Relaxed structures: I4/mmm In(101) on R-3m RbYS2(10-14)

11 cells of In(101) on 3 of RbYS2(10-14), with [1-2-1] along [20-2-1]; the film is strained by +4.1% and −0.6% in the plane and −2.7% along its normal. The learned potential PET-MAD placed the film on the substrate, for up to three pairs of terminations. DFT then relaxed up to 6 Å on each side of the interface, with the rest of the substrate held and the rest of the film rigid, and the same atoms of each slab alone.

The interface (In55Rb21S42Y21), relaxed in r2SCAN+rVV10:
139
Lattice="0 8.9362 0 -12.1425 0 0 0 0 46.08" pbc="T T F"
S -10.117 0.532 7.141
S -6.069 0.532 7.141
S -2.022 0.532 7.141
Rb -12.137 6.787 7.1
Rb -8.089 6.787 7.1
Rb -4.042 6.787 7.1
Y -8.095 2.256 7.576
Y -4.048 2.256 7.576
Y 0 2.256 7.576
S -10.117 4.167 7.565
S -6.07 4.167 7.565
S -2.022 4.167 7.565
S -8.094 2.355 10.215
S -4.047 2.355 10.215
S 0 2.355 10.215
Y -10.12 4.265 10.324
Y -6.072 4.265 10.324
Y -2.024 4.265 10.324
Rb -10.117 8.656 10.316
Rb -6.069 8.656 10.316
Rb -2.022 8.656 10.316
S -8.095 6.103 10.537
S -4.048 6.103 10.537
S 0 6.103 10.537
S -10.119 4.202 13.105
S -6.071 4.202 13.105
S -2.024 4.202 13.105
Rb -8.095 1.603 13.329
Rb -4.047 1.603 13.329
Rb 0 1.603 13.329
Y -8.095 6.071 13.329
Y -4.047 6.071 13.329
Y 0 6.071 13.329
S -10.119 7.941 13.552
S -6.071 7.941 13.552
S -2.024 7.941 13.552
S -8.095 6.035 16.093
S -4.047 6.035 16.093
S 0 6.035 16.093
Rb -10.119 3.437 16.316
Rb -6.071 3.437 16.316
Rb -2.024 3.437 16.316
Y -10.119 7.905 16.316
Y -6.071 7.905 16.316
Y -2.024 7.905 16.316
S -8.095 0.838 16.54
S -4.047 0.838 16.54
S 0 0.838 16.54
S -10.119 7.868 19.08
S -6.071 7.868 19.08
S -2.024 7.868 19.08
Y -8.095 0.802 19.304
Y -4.047 0.802 19.304
Y 0 0.802 19.304
Rb -8.095 5.27 19.304
Rb -4.047 5.27 19.304
Rb 0 5.27 19.304
S -10.119 2.671 19.527
S -6.071 2.671 19.527
S -2.024 2.671 19.527
S -8.094 0.764 22.082
S -4.051 0.764 22.085
S -0.003 0.762 22.09
Rb -6.071 7.127 22.235
Y -10.126 2.608 22.292
Y -6.071 2.612 22.267
Y -2.022 2.611 22.294
Rb -10.12 7.136 22.281
Rb -2.027 7.135 22.279
S -8.096 4.495 22.459
S -4.046 4.496 22.464
S -0.004 4.508 22.491
S -6.079 2.645 25.036
S -10.129 2.659 25.045
S -2.021 2.656 25.055
Y -8.108 4.503 25.134
Y -4.045 4.514 25.148
Y -12.139 4.51 25.177
S -6.074 6.349 25.302
S -10.099 6.342 25.396
S -2.035 6.359 25.395
Rb -8.097 0.096 25.474
Rb -4.078 0.097 25.494
Rb -0.003 0.046 25.621
In -5.989 3.091 27.999
In -9.295 6.186 28.041
In -6.045 6.21 27.988
In -2.842 6.201 28.001
In -2.896 3.14 28.207
In -9.083 3.103 28.413
In -12.135 5.031 28.626
In -0.003 1.938 28.778
In -9.706 0.048 28.889
In -6.342 0.215 28.865
In -2.693 0.157 28.941
In -5.405 5.606 31.05
In -11.039 6.923 30.977
In -8.623 4.867 31.088
In -2.137 6.315 31.093
In -6.418 2.5 31.189
In -3.276 3.124 31.223
In -7.81 7.941 31.249
In -0.829 0.403 31.323
In -9.687 1.783 31.318
In -0.074 3.763 31.35
In -4.477 8.713 31.321
In -11.28 0.202 33.824
In -7.968 1.015 33.824
In -4.657 1.827 33.824
In -1.345 2.639 33.824
In -10.176 3.452 33.824
In -6.864 4.264 33.824
In -3.553 5.077 33.824
In -0.241 5.889 33.824
In -9.072 6.701 33.824
In -5.761 7.514 33.824
In -2.449 8.326 33.824
In -6.093 0.498 36.379
In -2.781 1.311 36.379
In -11.612 2.123 36.379
In -8.3 2.935 36.379
In -4.989 3.748 36.379
In -1.677 4.56 36.379
In -10.508 5.373 36.379
In -7.196 6.185 36.379
In -3.885 6.997 36.379
In -0.573 7.81 36.379
In -9.404 8.622 36.379
In -0.895 0.811 39.031
In -9.726 1.624 39.031
In -6.414 2.436 39.031
In -3.102 3.248 39.031
In -11.933 4.061 39.031
In -8.622 4.873 39.031
In -5.31 5.686 39.031
In -1.999 6.498 39.031
In -10.829 7.311 39.031
In -7.518 8.123 39.031
In -4.206 8.935 39.031

The strained slab of I4/mmm In(101) alone (In55), relaxed in r2SCAN+rVV10:
55
Lattice="0 8.9362 0 -12.1425 0 0 0 0 24" pbc="T T F"
In -6.401 0.45 6.712
In -3.088 1.264 6.709
In -11.918 2.078 6.708
In -8.603 2.892 6.711
In -5.295 3.701 6.713
In -1.985 4.513 6.71
In -10.814 5.326 6.711
In -7.502 6.141 6.714
In -4.191 6.952 6.712
In -0.881 7.762 6.71
In -9.713 8.577 6.71
In -1.086 0.751 9.354
In -9.918 1.562 9.355
In -6.606 2.375 9.357
In -3.292 3.188 9.356
In -12.124 4 9.355
In -8.815 4.812 9.357
In -5.5 5.625 9.358
In -2.187 6.437 9.357
In -11.021 7.251 9.356
In -7.71 8.062 9.358
In -4.396 8.876 9.357
In -11.318 0.285 12
In -8.007 1.098 12
In -4.695 1.91 12
In -1.384 2.723 12
In -10.214 3.535 12
In -6.903 4.347 12
In -3.591 5.16 12
In -0.28 5.972 12
In -9.111 6.785 12
In -5.799 7.597 12
In -2.487 8.409 12
In -6.131 0.581 14.555
In -2.819 1.394 14.555
In -11.65 2.206 14.555
In -8.339 3.018 14.555
In -5.027 3.831 14.555
In -1.716 4.643 14.555
In -10.546 5.456 14.555
In -7.235 6.268 14.555
In -3.923 7.08 14.555
In -0.612 7.893 14.555
In -9.443 8.705 14.555
In -4.245 0.082 17.207
In -0.933 0.894 17.207
In -9.764 1.707 17.207
In -6.453 2.519 17.207
In -3.141 3.332 17.207
In -11.972 4.144 17.207
In -8.66 4.956 17.207
In -5.349 5.769 17.207
In -2.037 6.581 17.207
In -10.868 7.394 17.207
In -7.556 8.206 17.207
